Relaxed surfaces of Ni4GeP (Pnma)

Miller indices refer to the conventional cell with roughly a = 6.0 Å, b = 3.3 Å, c = 14.2 Å. A slab's termination, or an adsorbate's site, needn't be the most stable one. Unless it was free, the lattice is the bulk crystal's, which may come from another functional.

A (114) slab (20 Ge, 80 Ni and 20 P atoms), relaxed in r2SCAN:
120
Lattice="6.7848 0 0 -0.4214 18.1266 0 0 0 24.0513" pbc="T T F"
P 4.006 2.125 7.123
Ge 5.514 6.395 7.09
Ge 2.895 8.66 7.06
P 4.699 13.303 7.133
Ni 6.036 14.937 7.227
Ni 5.358 3.933 7.338
Ni 0.603 8.179 7.426
Ni 1.909 1.495 7.509
Ni 2.748 3.826 7.645
Ni 1.775 10.538 7.605
Ni 4.456 11.041 7.551
Ni 2.616 12.858 7.554
Ni 3.18 6.391 7.715
Ni 1.047 17.054 7.709
Ni 3.462 18.104 7.652
Ni 0.666 5.405 7.782
Ge 5.482 17.071 7.798
P 0.646 3.255 7.872
Ge 1.375 14.751 7.901
P 6.46 10.185 7.987
Ni -0.158 12.511 7.973
Ni 3.713 15.251 8.048
Ni 5.948 1.511 8.096
Ni 4.93 8.477 8.145
P 2.446 0.229 9.229
Ge 4.099 4.79 9.217
P 3.034 11.476 9.165
Ge 1.457 6.971 9.26
Ni 4.467 13.147 9.369
Ni 3.844 2.148 9.524
Ni 5.845 6.51 9.586
Ni 6.101 3.731 9.724
Ni 2.891 9.227 9.717
Ni -0.146 17.888 9.734
Ni 1.201 2.06 9.786
Ni 0.194 8.837 9.791
Ni 0.947 11.126 9.821
Ni 6.242 15.325 9.76
Ni 1.783 4.608 9.935
Ni 1.901 16.194 9.875
Ni 5.09 10.683 10.007
Ni 2.024 13.509 10.026
P 5.855 1.579 10.331
Ni 4.019 17.796 10.261
Ni 3.428 6.745 10.412
P 4.875 8.434 10.385
Ge 6.483 12.949 10.39
Ge 3.859 15.162 10.38
Ni 2.961 11.431 11.378
Ge 2.46 2.915 11.534
Ge -0.099 5.174 11.453
P 1.487 9.738 11.456
P 0.462 16.586 11.467
Ni 2.297 0.295 11.57
Ni 4.246 4.629 11.673
Ni 1.299 7.406 11.815
Ni 6.42 0.233 12.032
Ni 4.418 1.844 12.019
Ni 0.057 2.807 12.023
Ni 5.405 6.986 12.038
Ni 6.152 9.317 12.014
Ni 4.716 13.497 12.029
Ni 0.354 14.459 12.032
Ni 5.138 16.071 12.02
Ni 3.473 8.897 12.236
Ni 0.526 11.674 12.379
Ge 2.312 13.388 12.518
Ni 2.476 16.008 12.482
P 3.285 6.565 12.595
Ge 4.871 11.129 12.599
P 3.89 17.844 12.584
Ni 1.812 4.872 12.673
Ni 1.345 9.558 13.639
Ge 0.914 1.142 13.671
Ge 5.074 3.354 13.661
P -0.103 7.87 13.666
P 5.702 14.724 13.721
Ni 0.332 16.634 13.79
Ni 2.748 2.795 14.025
Ni 6.467 5.62 14.044
Ni 2.99 11.696 14.116
Ni 2.872 0.109 14.176
Ni 3.825 5.177 14.231
Ni 5.316 0.978 14.291
Ni 1.881 7.076 14.334
Ni 4.579 7.466 14.261
Ni 5.457 12.573 14.327
Ni 3.571 14.243 14.265
Ni 4.497 16.542 14.317
Ni 5.712 9.794 14.465
Ni 0.929 14.155 14.527
Ni 0.305 3.156 14.682
Ge 3.316 9.332 14.791
Ge 0.674 11.513 14.834
P 2.327 16.074 14.822
P 1.738 4.828 14.887
Ni -0.157 7.826 15.906
Ni 1.06 1.053 16.003
Ni 5.61 14.792 15.955
Ni 4.931 3.793 16.078
P 5.097 6.118 16.065
Ge 3.398 1.552 16.151
P 4.126 13.048 16.179
Ni 1.593 9.912 16.337
Ni 4.106 10.898 16.269
Ni 3.304 17.376 16.342
Ge 5.654 17.358 16.253
Ni 2.998 5.766 16.446
Ni 2.024 12.478 16.407
Ni 0.889 16.326 16.399
Ni 2.157 3.445 16.497
Ni 0.316 5.262 16.5
Ni 2.864 14.809 16.543
Ni 4.169 8.124 16.625
Ni 6.2 12.37 16.714
Ni 5.521 1.367 16.824
P 0.073 3 16.919
P 0.767 14.178 16.928
Ge 1.877 7.644 16.991
Ge 6.043 9.908 16.962

A (210) slab (20 Ge, 80 Ni and 20 P atoms), relaxed in r2SCAN:
120
Lattice="8.8552 0 0 0 14.0132 0 0 0 23.908" pbc="T T F"
Ge 3.724 9.722 7.014
Ge 8.152 11.297 7.014
Ni 1.649 0.905 7.12
P 8.353 0.897 7.077
P 3.925 6.109 7.077
Ni 6.076 6.101 7.12
Ni 6.249 9.945 7.307
Ni 1.821 11.074 7.307
Ni 6.604 2.074 7.582
Ni 2.177 4.932 7.582
Ni 8.748 9.182 7.715
Ni 4.32 11.838 7.715
Ni 4.182 0.641 7.835
Ge 2.834 2.685 7.835
Ge 7.261 4.321 7.835
Ni 8.609 6.366 7.835
Ni 2.252 7.694 7.767
P 7.069 7.889 7.756
P 2.641 13.131 7.756
Ni 6.68 13.326 7.767
Ni 0.307 2.859 7.976
Ni 4.735 4.148 7.976
Ni 4.832 7.965 8.046
Ni 0.404 13.055 8.046
P 5.909 0.824 9.19
P 1.481 6.183 9.19
Ge 1.604 9.661 9.157
Ge 6.032 11.359 9.157
Ni 8.206 0.857 9.316
Ni 3.779 6.15 9.316
Ni 4.078 9.907 9.565
Ni 8.506 11.113 9.565
Ni 2.076 0.551 9.7
Ni 6.503 6.456 9.7
Ni 6.585 9.087 9.671
Ni 2.157 11.933 9.671
Ni 4.193 2.199 9.767
Ni 8.621 4.808 9.767
Ni 8.823 7.784 9.91
Ni 4.395 13.236 9.91
Ni 6.737 2.927 9.981
Ni 2.309 4.079 9.981
Ge 0.353 2.635 10.32
Ge 4.78 4.371 10.32
P 4.816 7.89 10.316
P 0.389 13.13 10.316
Ni 2.563 7.943 10.352
Ni 6.991 13.076 10.352
P 3.592 0.797 11.356
Ni 5.817 0.92 11.39
Ni 1.389 6.087 11.39
P 8.019 6.21 11.356
Ge 7.97 9.666 11.437
Ge 3.543 11.353 11.437
Ni 1.565 9.93 11.632
Ni 5.993 11.089 11.632
Ni 8.498 0.692 11.931
Ni 1.912 2.128 11.878
Ni 6.34 4.878 11.878
Ni 4.07 6.315 11.931
Ni 6.327 7.698 11.977
Ni 4.057 9.135 12.03
Ni 8.485 11.885 12.03
Ni 1.899 13.322 11.977
Ni 4.404 2.924 12.276
Ni 8.832 4.083 12.276
Ge 6.854 2.66 12.471
Ge 2.427 4.347 12.471
Ni 0.152 7.926 12.517
Ni 4.58 13.093 12.517
P 2.378 7.803 12.552
P 6.805 13.216 12.552
P 1.153 0.884 13.592
Ni 3.406 0.937 13.556
P 5.581 6.123 13.592
Ni 7.834 6.07 13.556
Ge 5.616 9.642 13.588
Ge 1.189 11.378 13.588
Ni 8.088 9.934 13.927
Ni 3.66 11.086 13.927
Ni 6.002 0.777 13.998
Ni 1.574 6.229 13.998
Ni 1.776 9.205 14.141
Ni 6.204 11.815 14.141
Ni 8.24 2.08 14.237
Ni 3.812 4.926 14.237
Ni 3.894 7.557 14.208
Ni 8.321 13.462 14.208
Ni 1.891 2.9 14.343
Ni 6.318 4.107 14.343
Ni 6.618 7.863 14.592
Ni 2.191 13.157 14.592
P 0.061 7.83 14.718
P 4.488 13.189 14.718
Ge 4.365 2.655 14.75
Ge 8.793 4.352 14.75
Ni 1.138 0.958 15.862
Ni 5.565 6.048 15.862
Ni 5.662 9.865 15.932
Ni 1.234 11.155 15.932
Ni 3.717 0.687 16.141
Ni 8.145 6.319 16.141
Ni 1.787 7.647 16.072
Ge 3.136 9.692 16.073
Ge 7.563 11.328 16.073
Ni 6.215 13.373 16.072
P 7.756 0.882 16.152
Ni 6.077 2.176 16.193
Ni 1.649 4.831 16.193
P 3.328 6.125 16.152
Ni 8.22 9.081 16.326
Ni 3.793 11.939 16.326
Ni 8.576 2.939 16.601
Ni 4.148 4.068 16.601
Ni 4.321 7.912 16.788
P 6.472 7.904 16.831
P 2.044 13.116 16.831
Ni 8.748 13.108 16.788
Ge 2.245 2.716 16.894
Ge 6.673 4.291 16.894

A (111) slab (16 Ge, 64 Ni and 16 P atoms), relaxed in r2SCAN:
96
Lattice="6.7848 0 0 1.5909 14.305 0 0 0 25.3979" pbc="T T F"
P 3.45 13.825 7.36
Ni 2.752 11.744 7.619
Ni 5.121 6.563 7.716
Ni 5.09 12.584 7.688
Ni 0.919 6.832 7.888
Ge 7.225 11.895 7.854
Ni 0.926 1.302 7.992
Ge 6.426 4.779 8.031
Ni 3.456 0.847 8.092
P 6.223 8.352 8.12
P 3.065 6.464 8.336
Ni 7.807 9.723 8.294
Ni 5.386 10.376 8.516
P 5.65 1.063 8.602
Ni 4.111 4.473 8.685
Ge 2.372 2.795 8.91
Ni 1.822 13.538 8.936
Ge 3.14 9.976 9.036
Ni 1.631 4.958 9.29
Ni 4.439 8.132 9.367
Ni 6.716 2.979 9.53
Ni 6.114 13.582 9.619
Ni 1.927 7.897 9.84
Ni 3.912 12.152 9.836
Ni 4.326 2.168 10.025
Ni 6.419 6.426 10.199
Ni 1.461 11.354 10.195
Ni 2.267 0.578 10.432
Ni 3.737 6.124 10.516
Ni 6.539 9.087 10.471
Ni 6.373 0.719 10.75
Ge 5.873 11.362 10.709
Ge 5.069 4.26 10.809
P 2.497 13.21 11.077
P 1.635 6.107 11.162
Ni 2.709 3.845 11.282
Ni 4.101 9.816 11.353
P 4.264 0.5 11.469
P 5.078 7.739 11.46
Ge 0.916 2.285 11.764
Ge 1.638 9.494 11.769
Ni 7.153 12.962 11.831
Ni 7.058 4.524 11.888
Ni 2.945 7.648 12.218
Ni 4.475 13.112 12.284
Ni 5.319 2.43 12.416
Ni 7.042 7.355 12.539
Ni 2.353 11.567 12.6
Ni 2.841 1.583 12.798
Ni 4.937 5.795 12.859
Ni 6.66 10.719 12.982
Ni 0.719 0.038 13.114
Ni 2.249 5.502 13.18
Ni 4.92 8.626 13.51
Ni 4.826 0.188 13.566
Ge 3.556 3.656 13.629
Ge 4.278 10.864 13.633
P 6.901 5.411 13.938
P 7.715 12.65 13.928
Ni 1.093 3.334 14.045
Ni 2.485 9.305 14.116
P 3.559 7.042 14.236
P 4.288 14.245 14.321
Ge 6.91 8.89 14.589
Ni 5.606 12.43 14.648
Ge 6.105 1.788 14.689
Ni 5.439 4.063 14.927
Ni 1.457 7.025 14.881
Ni 2.927 12.572 14.965
Ni 3.733 1.796 15.203
Ni 5.559 6.724 15.199
Ni 7.652 10.981 15.373
Ni 1.282 0.998 15.562
Ni 3.267 5.252 15.557
Ni 7.455 13.873 15.779
Ni 5.262 10.171 15.868
Ni 0.755 5.017 16.031
Ni 3.563 8.192 16.108
Ge 2.054 3.174 16.362
Ge 2.821 10.355 16.488
Ni 4.963 13.917 16.462
Ni 1.083 8.677 16.713
P 6.329 12.087 16.795
Ni 6.592 2.773 16.882
Ni 4.172 3.427 17.104
P 2.129 6.686 17.062
P 5.756 4.798 17.278
Ni 1.738 12.302 17.306
Ge 5.552 8.371 17.367
Ni 4.268 11.847 17.406
Ge 4.754 1.255 17.544
Ni 4.275 6.318 17.51
Ni 0.104 0.566 17.71
Ni 6.858 6.587 17.681
Ni 2.442 1.406 17.779
P 3.335 13.629 18.038

A (110) slab (16 Ge, 64 Ni and 16 P atoms), relaxed in r2SCAN:
96
Lattice="6.7848 0 0 0 14.0132 0 0 0 26.2344" pbc="T T F"
P 1.814 13.14 7.167
Ni 0.835 0.977 7.444
Ni 3.387 0.56 7.693
Ni 3.463 11.978 7.729
Ni 1.14 11.137 7.817
Ge 5.609 11.338 8.006
P 5.58 0.898 8.141
Ge 2.19 2.591 8.219
Ni 6.233 9.296 8.836
Ni 0.206 13.14 8.788
Ni 6.672 2.791 8.877
Ni 3.607 6.08 8.899
Ni 6.17 6.383 8.958
P 4.672 7.915 8.97
Ni 3.803 9.967 8.963
Ni 4.208 2.182 9.366
Ge 4.983 4.374 9.393
Ni 4.498 13.275 9.446
P 1.538 6.14 9.471
Ge 1.552 9.663 9.541
Ni 2.299 11.931 9.935
Ni 2.218 0.642 10.014
Ni 2.561 4.105 10.02
Ni 2.867 7.926 10.21
Ni 6.316 0.842 10.353
Ni 6.629 11.212 10.444
Ni 0.147 4.785 10.656
Ni 0.359 7.752 10.716
Ge 4.26 11.305 10.943
Ge 0.871 2.601 11.013
P 0.856 13.163 10.977
P 4.222 0.763 11.058
Ni 4.974 9.032 11.101
Ni 4.877 6.342 11.349
Ni 5.281 2.882 11.56
Ni 2.202 6.092 11.646
Ni 5.511 13.069 11.788
Ni 2.512 9.916 11.852
Ni 2.837 2.145 12.069
Ni 2.818 13.327 12.193
Ge 3.532 4.362 12.327
P 0.092 6.186 12.343
P 3.537 7.881 12.325
Ge 0.063 9.66 12.331
Ni 0.684 0.731 12.781
Ni 0.726 11.857 12.79
Ni 1.143 4.068 12.939
Ni 1.407 7.924 13.054
Ni 4.793 0.917 13.18
Ni 5.057 11.075 13.295
Ni 5.474 4.85 13.445
Ni 5.516 7.737 13.454
P 2.663 0.874 13.91
Ge 6.137 2.654 13.904
Ge 2.668 11.368 13.908
P 6.108 13.193 13.891
Ni 3.382 6.32 14.041
Ni 3.363 9.151 14.165
Ni 3.688 2.91 14.382
Ni 0.689 6.062 14.446
Ni 3.998 13.098 14.588
Ni 0.919 9.888 14.674
Ni 1.323 13.348 14.885
Ni 1.226 2.026 15.133
P 1.978 7.77 15.177
Ge 5.329 9.608 15.221
Ge 1.94 4.298 15.292
P 5.344 6.157 15.257
Ni 5.841 0.745 15.518
Ni 6.053 11.791 15.578
Ni 6.355 4.206 15.79
Ni 6.669 7.848 15.881
Ni 3.333 0.919 16.024
Ni 3.982 7.648 16.22
Ni 3.639 11.111 16.214
Ni 3.901 4.924 16.3
Ge 4.648 2.657 16.693
Ni 1.702 6.268 16.789
Ge 1.217 11.381 16.842
P 4.662 13.147 16.764
Ni 1.992 9.189 16.869
P 1.528 0.908 17.265
Ni 2.397 2.96 17.272
Ni 2.593 13.086 17.336
Ni 0.03 13.389 17.277
Ni 6.752 2.289 17.398
Ni 5.994 6.134 17.447
Ni 6.313 9.797 17.357
Ge 4.01 9.597 18.015
P 0.62 7.905 18.093
Ge 0.591 4.331 18.229
Ni 5.06 4.13 18.417
Ni 2.737 4.972 18.505
Ni 2.813 7.566 18.541
Ni 5.365 7.984 18.791
P 4.386 6.133 19.067
